Relaxed point defects in Ti3SnO8 (Immm)

Each is one defect in a periodic cell, named by the atoms that it adds and removes. Nearby atoms may have rearranged, and its site needn't be the most stable one. Unless it was free, the lattice is the bulk crystal's, which may come from another functional.

Mn in place of one Ti atom (MnO64Sn8Ti23, charge +3, atomic moments summing to 2 μB), loosely relaxed in r2SCAN:
96
Lattice="6.0316 6.5643 -6.5684 6.0316 6.5643 6.5684 6.0316 -6.5643 -6.5684" pbc="T T T"
O 10.49 1.962 -9.863
O 13.64 1.963 -9.864
Sn 12.065 3.275 -9.854
Ti 10.531 -0.003 -9.78
O 9.055 0 -8.605
O 9.037 3.298 -7.846
O 12.064 3.287 -7.816
O 15.092 3.299 -7.845
Ti 7.539 -3.276 -6.567
O 7.474 -1.321 -6.572
O 10.63 -1.32 -6.576
Sn 9.058 -0.004 -6.559
O 7.475 1.317 -6.569
O 10.628 1.317 -6.572
Ti 7.539 3.268 -6.571
Ti 10.55 3.286 -6.577
Ti 13.578 3.286 -6.566
O 7.401 5.288 -6.555
O 10.612 5.253 -6.574
O 13.516 5.252 -6.572
O 16.724 5.284 -6.554
Sn 9.024 6.565 -6.563
Sn 15.105 6.561 -6.564
Mn 6.033 6.563 -6.437
O 6.031 -3.284 -5.326
O 6.035 3.286 -5.326
O 9.04 3.297 -5.306
O 12.064 3.293 -5.33
O 15.089 3.295 -5.305
O 6.033 -0.003 -4.559
O 6.034 6.562 -4.648
O 12.064 6.561 -4.559
O 9.049 -0.004 -4.524
O 9.052 6.561 -4.532
O 15.078 6.562 -4.533
Ti 13.563 6.563 -3.353
Ti 9.051 -3.274 -3.284
O 4.457 -1.97 -3.285
O 7.61 -1.97 -3.285
Ti 4.527 -0.002 -3.345
Ti 7.539 -0.002 -3.348
O 4.457 1.967 -3.287
O 7.609 1.967 -3.289
O 10.49 1.967 -3.298
O 13.639 1.967 -3.298
Ti 3.016 3.272 -3.281
Sn 6.032 3.287 -3.286
Ti 9.05 3.271 -3.289
Sn 12.065 3.286 -3.291
O 4.457 4.598 -3.293
O 7.609 4.601 -3.292
O 10.487 4.599 -3.281
O 13.643 4.599 -3.282
Ti 10.565 6.563 -3.349
O 10.486 8.527 -3.284
O 13.643 8.527 -3.285
Ti 10.566 -0.002 -3.197
Ti 7.566 6.565 -3.215
O 6.033 6.564 -2.052
O 3.011 0 -2.029
O 6.033 -0.001 -2.014
O 9.055 0.001 -2.029
O 9.042 6.565 -2.036
O 12.065 6.564 -2.016
O 3.007 3.26 -1.276
O 9.061 3.26 -1.278
O 6.034 3.272 -1.248
O 12.065 3.275 -1.25
O 12.066 9.847 -1.249
Ti 6.033 -0.008 -0.102
Ti 12.065 6.565 -0.098
O 1.374 1.279 0.018
O 4.583 1.309 -0.003
O 7.485 1.308 -0.002
O 10.697 1.275 0.015
Ti 4.52 3.268 -0.004
Ti 7.548 3.267 -0.002
Ti 10.558 3.297 -0.008
O 7.47 5.245 -0.006
O 10.623 5.245 -0.005
Sn 9.041 6.565 0.009
O 7.468 7.881 -0.003
O 10.625 7.883 -0.001
Ti 10.557 9.839 -0.004
Ti 6.034 6.557 0.116
O 6.034 3.271 1.238
O 3.01 3.269 1.264
O 9.059 3.266 1.262
O 6.033 6.561 2.026
O 9.049 6.562 2.044
Sn 6.033 3.276 3.278
Ti 9.048 3.29 3.281
O 4.459 4.595 3.274
O 7.609 4.594 3.272
Ti 7.532 6.563 3.368
O 6.034 6.564 4.59

Mn in place of one Ti atom (MnO64Sn8Ti23, charge +1, atomic moments summing to 2.1 μB), loosely relaxed in r2SCAN:
96
Lattice="6.0316 6.5643 -6.5684 6.0316 6.5643 6.5684 6.0316 -6.5643 -6.5684" pbc="T T T"
O 10.483 1.973 -9.853
O 13.647 1.973 -9.852
Ti 10.573 -0.001 -9.826
Sn 12.065 3.277 -9.849
O 9.064 0 -8.618
O 9.04 3.299 -7.838
O 12.065 3.286 -7.813
O 15.09 3.299 -7.837
Ti 7.542 -3.296 -6.558
O 7.473 -1.319 -6.574
O 10.629 -1.316 -6.572
Sn 9.052 -0.001 -6.579
O 7.473 1.317 -6.571
O 10.628 1.314 -6.569
Ti 7.541 3.295 -6.564
Ti 10.548 3.283 -6.576
Ti 13.58 3.283 -6.56
O 7.43 5.274 -6.559
O 10.617 5.252 -6.572
O 13.513 5.253 -6.572
O 16.7 5.274 -6.56
Sn 9.029 6.563 -6.566
Sn 15.101 6.563 -6.566
Mn 6.034 6.564 -6.509
O 6.033 -3.276 -5.32
O 6.034 3.277 -5.32
O 9.045 3.29 -5.299
O 12.065 3.29 -5.324
O 15.084 3.29 -5.298
O 6.033 -0.002 -4.555
O 6.033 6.562 -4.613
O 9.049 -0.004 -4.532
O 9.055 6.561 -4.536
O 12.065 6.561 -4.549
O 15.075 6.561 -4.536
Ti 4.527 -0.001 -3.35
Ti 7.537 -0.002 -3.353
Ti 3.019 -3.282 -3.286
O 4.457 -1.967 -3.283
O 7.609 -1.967 -3.282
O 4.457 1.964 -3.285
O 7.609 1.964 -3.285
O 10.49 1.964 -3.293
O 13.64 1.964 -3.293
Ti 3.019 3.281 -3.275
Sn 6.033 3.284 -3.281
Ti 9.047 3.279 -3.287
Sn 12.065 3.279 -3.286
O 4.451 4.589 -3.282
O 7.615 4.589 -3.282
O 10.487 4.593 -3.278
O 13.642 4.593 -3.278
Ti 7.525 6.562 -3.261
Ti 10.557 6.562 -3.344
Ti 13.572 6.563 -3.346
O 10.487 8.533 -3.28
O 13.642 8.533 -3.281
Ti 9.047 9.845 -3.277
Ti 10.556 -0.002 -3.207
O 6.033 6.564 -2.053
O 3.013 0 -2.036
O 6.033 -0.001 -2.016
O 9.054 0 -2.036
O 9.034 6.564 -2.05
O 12.065 6.564 -2.015
O 3.009 3.261 -1.269
O 9.058 3.259 -1.27
O 6.033 3.273 -1.245
O 12.065 3.276 -1.247
O 12.065 9.846 -1.247
Ti 6.033 -0.007 -0.103
Ti 12.065 6.564 -0.101
O 1.399 1.288 0.013
O 4.586 1.309 -0.002
O 7.481 1.309 -0.001
O 10.668 1.288 0.012
Ti 4.518 3.272 -0.001
Ti 7.55 3.272 0.001
Ti 10.557 3.269 -0.005
O 7.47 5.248 -0.004
O 10.625 5.245 -0.007
Sn 9.047 6.563 -0.011
O 7.47 7.878 -0.001
O 10.625 7.881 -0.004
Ti 10.555 9.859 0.002
Ti 6.033 6.558 0.116
O 6.034 3.275 1.244
O 3.014 3.274 1.27
O 9.053 3.274 1.269
O 6.034 6.561 2.028
O 9.049 6.561 2.036
Sn 6.033 3.282 3.283
O 4.458 4.598 3.279
O 7.608 4.597 3.278
Ti 7.541 6.563 3.358
O 6.034 6.564 4.596

Mn in place of one Ti atom (MnO64Sn8Ti23, charge -1, atomic moments summing to 3.9 μB), loosely relaxed in r2SCAN:
96
Lattice="6.0316 6.5643 -6.5684 6.0316 6.5643 6.5684 6.0316 -6.5643 -6.5684" pbc="T T T"
Ti 10.581 -0.002 -9.855
Sn 12.064 3.281 -9.851
O 10.485 1.971 -9.839
O 13.645 1.971 -9.838
O 9.032 -0.001 -8.599
O 9.048 3.289 -7.839
O 12.065 3.285 -7.815
O 15.082 3.29 -7.839
Ti 7.538 -3.315 -6.568
O 7.466 -1.323 -6.57
O 10.62 -1.32 -6.57
Sn 9.042 -0.002 -6.571
O 7.466 1.319 -6.569
O 10.62 1.316 -6.569
Ti 7.539 3.315 -6.568
Ti 10.546 3.281 -6.572
Ti 13.584 3.281 -6.568
O 7.459 5.253 -6.57
O 10.618 5.254 -6.57
O 13.512 5.254 -6.571
O 16.671 5.254 -6.57
Mn 6.034 6.563 -6.568
O 6.034 -3.285 -5.317
O 6.034 3.284 -5.317
O 9.048 3.29 -5.301
O 12.065 3.287 -5.324
O 15.082 3.291 -5.3
O 6.033 -0.002 -4.554
O 12.065 6.562 -4.557
O 9.031 -0.002 -4.542
O 6.033 6.562 -4.463
O 9.052 6.562 -4.525
O 15.077 6.562 -4.526
Ti 3.017 -3.284 -3.286
O 4.456 -1.974 -3.286
O 7.61 -1.974 -3.286
Ti 4.524 -0.002 -3.293
Ti 7.542 -0.002 -3.298
Ti 10.58 -0.002 -3.278
O 4.456 1.971 -3.288
O 7.609 1.971 -3.287
O 10.485 1.971 -3.303
O 13.644 1.971 -3.302
Ti 3.017 3.28 -3.285
Sn 6.033 3.28 -3.283
Ti 9.049 3.28 -3.286
Sn 12.064 3.28 -3.289
O 4.453 4.59 -3.269
O 7.613 4.59 -3.268
O 10.488 4.59 -3.283
O 13.641 4.59 -3.283
Ti 7.517 6.562 -3.289
Ti 10.557 6.562 -3.281
Ti 13.573 6.563 -3.285
O 10.488 8.535 -3.284
O 13.641 8.536 -3.284
O 3.021 -0.001 -2.046
O 6.033 -0.001 -2.015
O 9.046 -0.001 -2.047
O 6.033 6.563 -1.984
O 9.066 6.564 -2.03
O 12.065 6.563 -2.018
O 3.017 3.27 -1.27
O 9.05 3.271 -1.27
O 12.065 3.277 -1.254
O 12.065 9.847 -1.254
O 6.033 3.274 -1.247
Sn 2.99 -0.001 -0.001
Ti 6.034 -0.003 -0.008
Sn 9.076 -0.001 -0.002
O 1.427 1.309 0
O 4.587 1.307 -0.001
O 7.48 1.307 -0.001
O 10.639 1.308 0
Ti 10.559 3.249 -0.003
Ti 4.514 3.278 -0.004
Ti 7.552 3.279 0
O 7.478 5.244 -0.002
O 10.632 5.241 -0.002
Ti 6.033 6.562 0.002
Sn 9.057 6.562 -0.002
Ti 12.065 6.565 -0.006
O 7.478 7.881 -0.001
O 10.632 7.884 -0.001
Ti 10.559 9.879 -0.004
O 6.034 3.276 1.245
O 3.017 3.272 1.268
O 9.05 3.272 1.268
O 6.033 6.562 1.982
O 9.066 6.562 2.027
Ti 3.018 3.28 3.282
Sn 6.033 3.281 3.28
O 4.453 4.591 3.267
O 7.613 4.59 3.267
Ti 7.517 6.562 3.287
O 6.033 6.564 4.462

Mn in place of one Ti atom (MnO64Sn8Ti23, charge +2, atomic moments summing to 2.9 μB), loosely relaxed in r2SCAN:
96
Lattice="6.0316 6.5643 -6.5684 6.0316 6.5643 6.5684 6.0316 -6.5643 -6.5684" pbc="T T T"
O 12.062 0.006 -11.171
Ti 10.555 0.008 -9.93
O 10.487 1.973 -9.852
O 13.638 1.973 -9.854
O 9.048 0.009 -8.61
O 12.063 0.007 -8.601
O 9.043 -3.285 -7.847
O 9.041 3.297 -7.845
O 12.063 3.296 -7.819
O 15.084 3.296 -7.846
Ti 7.54 -3.281 -6.58
O 7.472 -1.311 -6.57
O 10.626 -1.31 -6.574
Sn 9.051 0.008 -6.565
O 7.472 1.327 -6.568
O 10.626 1.324 -6.571
Ti 7.539 3.302 -6.57
Ti 10.549 3.285 -6.574
Ti 13.577 3.285 -6.579
O 7.429 5.283 -6.587
O 10.613 5.261 -6.573
O 13.513 5.261 -6.572
O 16.698 5.282 -6.589
Ti 6.031 0.013 -6.479
Ti 12.063 6.553 -6.476
O 6.032 -3.274 -5.328
O 6.031 3.294 -5.329
O 9.038 3.309 -5.305
O 12.063 3.298 -5.332
O 15.088 3.308 -5.306
O 6.031 0.006 -4.56
O 12.063 6.568 -4.559
O 9.063 0.006 -4.525
O 12.063 0.005 -4.525
O 9.044 6.57 -4.539
O 15.082 6.57 -4.539
Ti 7.54 6.571 -3.364
Sn 6.032 -3.275 -3.289
Ti 9.049 -3.277 -3.302
O 4.454 -1.961 -3.292
O 7.609 -1.961 -3.294
Ti 10.569 0.007 -3.313
O 4.455 1.976 -3.295
O 7.608 1.976 -3.296
O 10.482 1.979 -3.294
O 13.644 1.979 -3.295
Sn 6.031 3.291 -3.289
Ti 9.049 3.289 -3.286
Sn 12.063 3.286 -3.296
Ti 15.078 3.291 -3.302
O 4.456 4.607 -3.283
O 7.607 4.607 -3.283
O 10.487 4.606 -3.288
O 13.639 4.606 -3.289
O 10.488 8.537 -3.292
O 13.639 8.537 -3.292
Ti 4.524 0.008 -3.231
Ti 7.539 0.007 -3.234
Ti 10.558 6.571 -3.225
Ti 13.568 6.573 -3.227
O 3.021 0.009 -2.039
O 6.032 0.007 -2.023
O 9.042 0.009 -2.039
O 12.063 0.009 -1.957
O 9.046 6.573 -2.042
O 12.064 6.573 -2.015
O 6.032 3.28 -1.251
O 9.053 3.279 -1.277
O 12.063 3.294 -1.256
O 12.063 9.847 -1.256
Mn 12.063 0.011 -0.062
Ti 6.031 6.555 -0.115
Sn 2.995 0.009 -0.009
Sn 9.069 0.009 -0.009
O 1.397 1.299 -0.015
O 4.584 1.317 -0.002
O 7.48 1.317 -0.001
O 10.666 1.298 -0.016
Ti 4.519 3.272 -0.016
Ti 7.546 3.272 0.001
Ti 10.557 3.284 -0.008
O 7.469 5.254 -0.005
O 10.622 5.253 -0.003
Sn 9.044 6.572 0.003
O 7.468 7.888 -0.003
O 10.623 7.891 0
Ti 10.556 9.867 -0.018
O 6.032 3.284 1.237
O 3.007 3.271 1.262
O 9.057 3.271 1.264
O 9.032 6.57 2.043
Sn 6.031 3.294 3.273
Ti 9.046 3.289 3.281
O 4.45 4.6 3.276
O 7.613 4.6 3.276
Ti 7.525 6.572 3.253

Mn in place of one Ti atom (MnO64Sn8Ti23, charge -3, atomic moments summing to 3.9 μB), loosely relaxed in r2SCAN:
96
Lattice="6.0316 6.5643 -6.5684 6.0316 6.5643 6.5684 6.0316 -6.5643 -6.5684" pbc="T T T"
O 12.045 0.008 -11.126
Ti 10.577 -0.012 -9.852
O 13.634 1.972 -9.864
Ti 9.045 -3.281 -9.771
O 10.465 1.965 -9.832
Sn 12.051 3.281 -9.845
O 9.051 -0.006 -8.609
O 12.053 -0.001 -8.576
O 9.053 3.287 -7.835
O 12.06 3.28 -7.818
O 15.069 3.274 -7.833
Ti 6.051 -6.516 -6.567
Mn 7.556 -3.28 -6.569
O 7.473 -1.258 -6.569
O 10.625 -1.31 -6.569
Ti 6.044 -0.056 -6.569
Sn 9.044 0.012 -6.568
O 7.482 1.337 -6.568
O 10.622 1.32 -6.567
Ti 7.528 3.277 -6.564
Ti 10.53 3.274 -6.57
Ti 13.601 3.286 -6.566
O 7.467 5.229 -6.569
O 10.632 5.246 -6.569
O 13.504 5.239 -6.569
O 16.647 5.23 -6.569
Sn 15.081 6.538 -6.568
Sn 9.041 6.551 -6.568
O 5.923 -3.283 -5.274
O 6.032 3.283 -5.319
O 9.053 3.288 -5.302
O 12.06 3.282 -5.318
O 15.069 3.276 -5.302
O 6.037 -0.01 -4.556
O 12.053 -0.002 -4.559
O 12.079 6.563 -4.559
O 9.05 -0.008 -4.528
O 9.051 6.569 -4.545
O 15.07 6.559 -4.527
Ti 9.047 -3.281 -3.37
O 4.437 -1.966 -3.262
O 7.605 -1.975 -3.295
Ti 4.52 0.011 -3.288
Ti 7.519 -0.005 -3.292
Ti 10.577 -0.012 -3.279
O 4.474 1.96 -3.316
O 7.605 1.966 -3.301
O 10.465 1.966 -3.306
O 13.634 1.971 -3.274
Sn 6.034 3.281 -3.288
Ti 9.047 3.281 -3.255
Sn 12.052 3.281 -3.291
O 4.471 4.601 -3.316
O 7.603 4.598 -3.299
O 10.467 4.598 -3.305
O 13.636 4.59 -3.271
Ti 7.543 6.568 -3.294
Ti 10.551 6.575 -3.277
Ti 13.55 6.56 -3.281
O 10.506 8.524 -3.253
O 13.638 8.531 -3.267
Sn 12.065 9.845 -3.279
O 3.02 0.006 -2.023
O 6.047 0 -2.009
O 9.039 -0.004 -2.041
O 12.045 0.009 -2.011
O 9.04 6.567 -2.024
O 12.069 6.556 -2.012
O 3.154 3.276 -1.33
O 6.061 3.281 -1.255
O 9.018 3.285 -1.29
O 11.953 3.28 -1.294
O 12.064 9.845 -1.248
Ti 6.024 0.007 0
O 1.429 1.259 0
O 4.604 1.306 0.001
O 7.488 1.31 0.001
O 10.589 1.301 0.001
Ti 4.53 3.287 -0.003
Ti 7.573 3.273 0.003
Ti 10.618 3.275 0
O 7.477 5.255 -0.001
O 10.602 5.261 0
Ti 6.047 6.552 0
Sn 9.052 6.59 0
O 7.461 7.884 0.001
O 10.631 7.892 0.001
Ti 10.52 9.847 -0.004
O 3.154 3.276 1.328
O 6.061 3.282 1.255
O 9.018 3.286 1.291
O 9.039 6.565 2.025
Ti 9.049 3.28 3.26
O 4.471 4.601 3.317
O 7.604 4.598 3.302
Ti 7.542 6.568 3.291

Mn in place of one Ti atom (MnO64Sn8Ti23, charge -2, atomic moments summing to 4.8 μB), loosely relaxed in r2SCAN:
96
Lattice="6.0316 6.5643 -6.5684 6.0316 6.5643 6.5684 6.0316 -6.5643 -6.5684" pbc="T T T"
O 12.059 0.009 -11.114
Ti 10.564 -0.014 -9.855
O 13.636 1.968 -9.864
Ti 9.045 -3.283 -9.782
O 10.467 1.96 -9.834
Sn 12.05 3.28 -9.847
O 9.052 -0.007 -8.607
O 9.054 3.281 -7.834
O 12.061 3.279 -7.818
O 15.069 3.281 -7.832
Ti 6.048 -6.509 -6.569
Mn 7.557 -3.284 -6.57
O 7.47 -1.258 -6.57
O 10.632 -1.301 -6.569
Ti 6.048 -0.058 -6.568
Sn 9.043 0.013 -6.569
O 7.477 1.329 -6.568
O 10.63 1.311 -6.567
Ti 7.53 3.281 -6.562
Ti 10.523 3.283 -6.571
Ti 13.591 3.283 -6.565
O 7.476 5.233 -6.569
O 13.493 5.248 -6.569
O 16.656 5.237 -6.568
O 10.631 5.251 -6.569
Sn 9.043 6.547 -6.569
Sn 15.084 6.535 -6.568
O 5.927 -3.283 -5.277
O 6.034 3.282 -5.319
O 9.053 3.282 -5.303
O 12.062 3.282 -5.318
O 15.068 3.282 -5.303
O 12.067 6.563 -4.552
O 6.027 -0.013 -4.546
O 9.051 -0.009 -4.53
O 9.051 6.569 -4.53
O 15.07 6.558 -4.528
Ti 9.045 -3.283 -3.36
O 4.436 -1.963 -3.264
O 7.604 -1.97 -3.295
Ti 4.532 0.012 -3.286
Ti 7.533 -0.004 -3.297
Ti 10.563 -0.014 -3.275
O 4.472 1.955 -3.315
O 7.606 1.962 -3.3
O 10.467 1.96 -3.304
O 13.636 1.968 -3.273
Sn 6.032 3.281 -3.29
Sn 12.049 3.281 -3.289
O 4.472 4.607 -3.313
O 7.606 4.6 -3.299
O 10.467 4.602 -3.303
O 13.636 4.594 -3.271
Ti 7.533 6.566 -3.296
Ti 10.564 6.576 -3.275
Ti 13.564 6.56 -3.279
O 10.503 8.52 -3.255
O 13.638 8.526 -3.268
Sn 12.065 9.845 -3.278
Ti 9.05 3.281 -3.246
O 3.02 0.006 -2.039
O 6.035 0 -2.016
O 9.039 -0.005 -2.04
O 12.058 0.01 -2.022
O 6.036 6.564 -2.016
O 9.04 6.568 -2.04
O 12.058 6.553 -2.022
O 3.151 3.28 -1.329
O 6.061 3.28 -1.255
O 9.017 3.281 -1.287
O 11.957 3.28 -1.291
O 12.064 9.844 -1.248
Ti 6.034 0.015 0
O 1.439 1.255 0
O 4.6 1.299 0.001
O 7.479 1.299 0.001
O 10.595 1.296 0.002
Ti 4.516 3.283 -0.003
Ti 7.557 3.284 0.004
Ti 10.614 3.28 0.001
O 7.479 5.263 -0.001
O 10.596 5.265 0
Ti 6.034 6.554 -0.001
Sn 9.054 6.59 0
O 7.463 7.878 0.001
O 10.625 7.89 0.002
Ti 10.527 9.845 -0.005
O 3.151 3.281 1.327
O 6.062 3.282 1.256
O 9.017 3.282 1.289
O 6.036 6.563 2.016
O 9.038 6.566 2.041
Ti 9.05 3.281 3.252
O 4.472 4.606 3.315
O 7.606 4.601 3.302
Ti 7.533 6.566 3.289

Mn in place of one Ti atom (MnO168Sn21Ti62, atomic moments summing to 2.9 μB), loosely relaxed in r2SCAN:
252
Lattice="-6.0316 0 -13.1367 0 13.1286 6.5684 15.079 -3.2821 -3.2842" pbc="T T T"
O 1.434 -1.311 -13.129
O 4.591 -1.312 -13.127
O 7.47 -1.311 -13.133
Sn -3.04 0.001 -13.125
Ti -0.011 0 -13.131
Sn 3.012 0.001 -13.126
Ti 6.031 0 -13.132
Sn 9.047 0.001 -13.127
O 1.434 1.312 -13.129
O 4.592 1.312 -13.132
O 7.469 1.314 -13.131
O -0.003 3.279 -11.883
O 3.015 3.282 -11.86
O 6.031 3.283 -11.883
O 9.047 3.285 -11.861
O -3.011 0.001 -11.092
O 0 0.001 -11.112
O 3.015 0.003 -11.088
O 6.031 0.003 -11.114
O 9.047 0.005 -11.091
O 6.039 6.582 -11.114
O 9.047 6.566 -11.095
O 7.612 -1.968 -9.855
O 10.484 -1.969 -9.852
Ti -4.523 0 -9.862
Sn 12.062 -3.282 -9.844
Ti -1.492 0.001 -9.839
Ti 1.498 0.002 -9.835
Ti 4.528 0.003 -9.846
Ti 7.532 0.007 -9.846
Ti 10.561 0.006 -9.845
O -4.456 1.971 -9.848
O -1.577 1.97 -9.841
O 1.578 1.972 -9.843
O 4.456 1.973 -9.844
O 7.61 1.975 -9.845
O 10.484 1.975 -9.846
Ti -3.017 3.281 -9.846
Sn 0 3.284 -9.845
Ti 3.017 3.284 -9.845
Sn 6.034 3.288 -9.845
Ti 9.047 3.296 -9.846
O -4.454 4.596 -9.846
O -1.579 4.595 -9.849
O 1.578 4.597 -9.846
O 4.457 4.6 -9.846
O 7.609 4.605 -9.846
Ti -4.532 6.565 -9.847
Ti -1.502 6.566 -9.847
Ti 1.502 6.567 -9.848
Ti 4.534 6.57 -9.847
Ti 7.541 6.585 -9.846
O 4.466 8.539 -9.849
O 7.652 8.56 -9.843
Mn 9.046 9.847 -9.824
O -3.022 0.001 -8.603
O 0.001 0.001 -8.569
O 3.016 0 -8.593
O 6.032 0 -8.575
O 9.047 0.002 -8.598
O -3.016 6.566 -8.601
O 0 6.566 -8.578
O 3.018 6.57 -8.601
O 6.036 6.579 -8.579
O 9.047 6.563 -8.598
O 9.048 9.847 -7.891
O -3.016 3.284 -7.831
O 0 3.282 -7.807
O 3.016 3.282 -7.83
O 6.032 3.281 -7.806
O 9.048 3.283 -7.829
O 3.015 9.848 -7.835
O 6.027 9.848 -7.813
O -3.023 9.864 -7.831
O -0.004 9.851 -7.809
O 4.591 -1.314 -6.56
O 7.469 -1.313 -6.562
O 10.624 -1.313 -6.563
Sn 3.014 -0.002 -6.552
Ti 6.03 -0.001 -6.564
Sn 9.047 0 -6.559
Ti 12.064 -0.003 -6.562
O -1.439 1.312 -6.557
O 1.436 1.312 -6.552
O 4.591 1.312 -6.558
O 7.469 1.312 -6.558
O 10.626 1.311 -6.556
Ti -1.516 3.285 -6.563
Ti 1.515 3.283 -6.56
Ti 4.517 3.282 -6.56
Ti 7.547 3.282 -6.561
Ti 10.548 3.282 -6.561
O -1.441 5.254 -6.564
O 1.437 5.253 -6.563
O 4.593 5.253 -6.566
O 7.469 5.252 -6.563
O 10.625 5.251 -6.562
Sn -3.019 6.57 -6.563
Ti -0.002 6.567 -6.564
Sn 3.014 6.566 -6.563
Ti 6.031 6.565 -6.563
Sn 9.047 6.564 -6.56
O -4.594 7.887 -6.562
O -1.442 7.882 -6.564
O 1.436 7.879 -6.563
O 4.592 7.878 -6.56
O 7.47 7.876 -6.565
O 10.623 7.876 -6.564
Ti 1.511 9.85 -6.564
Ti 4.511 9.848 -6.568
Ti 7.542 9.848 -6.579
Ti -4.527 9.867 -6.562
Ti -1.52 9.852 -6.563
O -4.638 11.842 -6.558
O -1.452 11.821 -6.561
Ti -0.001 -0.001 -6.529
O -3.017 3.282 -5.292
O -0.001 3.285 -5.316
O 3.015 3.283 -5.291
O 6.031 3.283 -5.314
O 9.047 3.282 -5.291
O 12.064 3.282 -5.316
O 3.013 9.849 -5.295
O 6.037 9.847 -5.326
O 9.047 9.847 -5.328
O -3.023 9.861 -5.295
O -0.004 9.851 -5.317
O 0 0 -4.518
O 3.01 -0.001 -4.513
O 6.031 -0.002 -4.545
O 9.049 -0.004 -4.521
O 12.071 -0.017 -4.545
O -3.017 6.564 -4.524
O -0.001 6.564 -4.549
O 3.015 6.562 -4.525
O 6.032 6.562 -4.547
O 9.047 6.561 -4.523
O 12.063 6.563 -4.547
O 10.498 -1.974 -3.281
O 13.684 -1.995 -3.274
Ti 4.531 -0.001 -3.288
Ti 7.534 -0.003 -3.272
Ti 10.565 -0.006 -3.277
Ti 13.573 -0.02 -3.279
O -1.577 1.969 -3.277
O 1.576 1.969 -3.276
O 4.454 1.969 -3.277
O 7.609 1.968 -3.276
O 10.488 1.965 -3.278
O 13.641 1.96 -3.278
Sn 0 3.282 -3.279
Ti 3.015 3.279 -3.275
Sn 6.031 3.281 -3.276
Ti 9.049 3.279 -3.276
Sn 12.065 3.277 -3.277
O -1.578 4.594 -3.277
O 1.577 4.594 -3.276
O 4.453 4.594 -3.272
O 7.609 4.593 -3.276
O 10.488 4.592 -3.277
Ti -1.502 6.564 -3.279
Ti 1.499 6.564 -3.279
Ti 4.53 6.564 -3.279
Ti 7.532 6.563 -3.278
Ti 10.562 6.561 -3.277
O -1.579 8.534 -3.282
O 1.576 8.534 -3.281
O 4.455 8.535 -3.283
O 7.612 8.535 -3.287
O 10.484 8.534 -3.285
Ti -3.017 9.847 -3.279
Sn -0.001 9.847 -3.279
Ti 3.015 9.848 -3.282
Sn 6.034 9.848 -3.284
Ti 9.048 9.848 -3.285
O -1.577 11.16 -3.274
O 1.577 11.16 -3.277
O 4.455 11.16 -3.281
Ti 1.5 0 -3.239
O -0.002 0 -1.956
O 3.015 -0.001 -2.026
O 6.031 -0.001 -2.007
O 9.05 -0.004 -2.03
O 12.068 -0.014 -2.01
O -0.001 6.563 -2.01
O 3.015 6.566 -2.033
O 6.031 6.565 -2.009
O 9.047 6.564 -2.032
O 12.062 6.564 -2.008
O 3.009 3.265 -1.26
O 9.047 3.281 -1.262
O 3.015 9.846 -1.265
O 9.048 9.846 -1.272
O -0.001 3.281 -1.241
O 6.029 3.278 -1.238
O 12.063 3.281 -1.239
O -0.001 9.845 -1.24
O 6.032 9.846 -1.244
O 12.067 9.846 -1.235
O 1.394 1.287 0.011
O 4.58 1.309 0.007
Ti 1.505 3.263 0.01
Ti 4.512 3.277 0.006
Ti 7.545 3.279 0.008
Ti 10.548 3.283 0.007
Ti 13.578 3.283 0.007
O 1.437 5.242 0.006
O 4.589 5.247 0.005
O 7.469 5.25 0.007
O 10.626 5.253 0.01
O 13.5 5.253 0.007
Ti -0.001 6.552 0.005
Sn 3.012 6.559 0.005
Ti 6.029 6.562 0.006
Sn 9.047 6.563 0.006
Ti 12.064 6.568 0.007
O -1.438 7.872 0.006
O 1.436 7.872 0.005
O 4.591 7.874 0.005
O 7.469 7.876 0.005
O 10.623 7.877 0.004
O 13.503 7.878 0.007
Ti -1.516 9.842 0.005
Ti 1.515 9.842 0.006
Ti 4.515 9.844 0.002
Ti 7.545 9.845 0.007
Ti 10.549 9.846 -0.011
Ti 13.579 9.846 0.041
O -1.438 11.816 0.011
O 1.436 11.815 0.015
O 6.031 9.845 1.25
O 0 3.284 1.255
O 3.009 3.268 1.275
O -0.001 9.843 1.251
O 3.016 9.845 1.274
O 9.047 9.846 1.27
O 12.062 9.846 1.253
O 0 6.563 2.021
O 3.015 6.564 2.044
O 6.031 6.565 2.02
O 9.05 6.568 2.044
O 1.578 8.535 3.291
O 4.454 8.536 3.293
O 7.612 8.535 3.288
Sn -0.001 9.846 3.288
Ti 3.015 9.85 3.29
Sn 6.034 9.846 3.289
Ti 9.057 9.847 3.282
Sn 12.086 9.846 3.29
O 1.576 11.159 3.291
O 4.456 11.159 3.289
O 7.612 11.158 3.288
